Relaxed structures: HfGe2 on AlSb(001)

The contact is strained to fit the semiconductor's face, in one or more orientations, and the learned potential PET-MAD chose the terminations. DFT then relaxed each cell, with the semiconductor's middle held.

A periodic cell with two interfaces (Al30Ge50Hf30Sb32), relaxed in r2SCAN:
142
Lattice="8.7402 0 0 0 8.7402 0 -2.1251 -3.6264 44.184" pbc="T T T"
Al 2.185 2.185 0.773
Al 6.555 2.185 0.773
Al 2.185 6.555 0.773
Al 6.555 6.555 0.773
Sb 2.185 0 2.318
Sb 6.555 0 2.318
Sb 2.185 4.37 2.318
Sb 6.555 4.37 2.318
Al 0 0 3.863
Al 4.37 0 3.863
Al 0 4.37 3.863
Al 4.37 4.37 3.863
Sb 0 2.185 5.408
Sb 4.37 2.185 5.408
Sb 0 6.555 5.408
Sb 4.37 6.555 5.408
Al 2.185 2.185 6.874
Al 6.555 2.185 7.006
Al 2.185 6.555 6.952
Al 6.555 6.555 6.998
Sb 2.3 0.06 8.416
Sb 2.072 4.31 8.417
Sb 6.582 -0.007 8.593
Sb 6.53 4.376 8.593
Al 0.159 -0.104 9.965
Al 4.213 4.477 9.966
Al 4.376 0.262 10.149
Al -0.004 4.111 10.15
Sb 0.694 6.407 11.39
Sb 3.674 6.706 11.386
Sb 0.129 1.852 11.74
Sb 4.251 2.52 11.74
Ge 6.567 6.551 13.536
Hf 2.193 2.183 13.967
Hf 7.435 0.434 14.051
Hf 5.7 3.928 14.052
Hf 0.351 5.711 14.143
Hf 4.046 7.396 14.136
Ge 1.369 -0.443 14.376
Ge 3.028 4.809 14.371
Ge 4.849 1.25 14.46
Ge -0.455 3.117 14.464
Ge 4.876 5.688 16.147
Ge -0.475 -1.319 16.152
Ge 3.046 0.425 16.29
Ge 6.569 2.183 16.319
Ge 1.354 3.945 16.29
Hf 5.691 -0.444 16.947
Hf 0.469 1.308 16.905
Hf 3.93 3.062 16.906
Hf 7.448 4.812 16.947
Hf 2.202 6.554 16.935
Ge 3.947 -1.316 19.046
Ge 7.46 0.431 19.027
Ge 4.819 1.3 19.039
Ge 2.2 2.187 19.043
Ge -0.422 3.067 19.04
Ge 5.678 3.938 19.026
Ge 0.453 5.688 19.044
Ge 1.325 -0.439 19.051
Ge 3.073 4.811 19.051
Ge 6.568 6.554 19.057
Hf -0.42 -1.305 21.177
Hf 3.07 0.44 21.176
Hf 6.57 2.185 21.155
Hf 1.333 3.93 21.174
Hf 4.821 5.673 21.185
Ge 5.698 -0.436 21.786
Ge 0.448 1.313 21.784
Ge 3.95 3.056 21.771
Ge 7.447 4.806 21.784
Ge 2.197 6.559 21.781
Ge 3.944 -1.311 23.59
Ge 7.443 0.438 23.597
Ge 2.2 2.186 23.59
Ge 5.698 3.932 23.59
Ge 0.455 5.687 23.593
Hf 1.323 -0.428 24.218
Hf 4.821 1.309 24.189
Hf -0.425 3.066 24.198
Hf 3.075 4.801 24.193
Hf 6.573 6.558 24.199
Ge -0.423 -1.314 26.349
Ge 5.697 -0.43 26.347
Ge 3.086 0.447 26.338
Ge 0.446 1.321 26.332
Ge 6.566 2.187 26.309
Ge 3.952 3.061 26.337
Ge 1.327 3.943 26.313
Ge 7.454 4.816 26.338
Ge 4.833 5.67 26.325
Ge 2.212 6.537 26.341
Hf 3.964 -1.328 28.433
Hf -1.326 0.47 28.438
Hf 5.719 3.907 28.437
Hf 2.22 2.238 28.454
Hf 0.479 5.665 28.456
Ge 1.324 -0.407 29.052
Ge -0.415 3.059 29.142
Ge 6.504 -2.22 29.224
Ge 4.848 1.381 29.184
Ge 3.153 4.761 29.196
Ge -0.364 -1.258 30.942
Ge 3.117 0.517 30.931
Hf 2.345 -2.127 31.088
Ge 6.692 2.282 31.163
Ge 1.51 3.935 31.202
Hf 5.711 -0.373 31.272
Hf 0.53 1.339 31.261
Hf -1.131 4.868 31.285
Hf 4.141 3.172 31.606
Ge 5.02 5.746 31.668
Al 3.758 -1.436 33.412
Al 0.946 -1.219 33.352
Sb 4.665 1.07 33.92
Sb 0.183 1.203 34.137
Sb -0.179 5.178 34.097
Sb 4.294 4.799 34.303
Al 2.391 0.678 35.571
Al 6.723 0.853 35.659
Al 2.015 4.972 35.674
Al 6.515 5.164 35.772
Sb 2.244 -1.51 37.178
Sb 6.597 -1.349 37.218
Sb 2.249 2.822 37.24
Sb 6.624 2.969 37.277
Al 0.06 -1.441 38.776
Al 4.43 -1.441 38.776
Al 0.06 2.929 38.776
Al 4.43 2.929 38.776
Sb 0.06 0.744 40.321
Sb 4.43 0.744 40.321
Sb 0.06 5.114 40.321
Sb 4.43 5.114 40.321
Al 2.245 0.744 41.866
Al 6.615 0.744 41.866
Al 2.245 5.114 41.866
Al 6.615 5.114 41.866
Sb 2.245 -1.441 43.411
Sb 6.615 -1.441 43.411
Sb 2.245 2.929 43.411
Sb 6.615 2.929 43.411
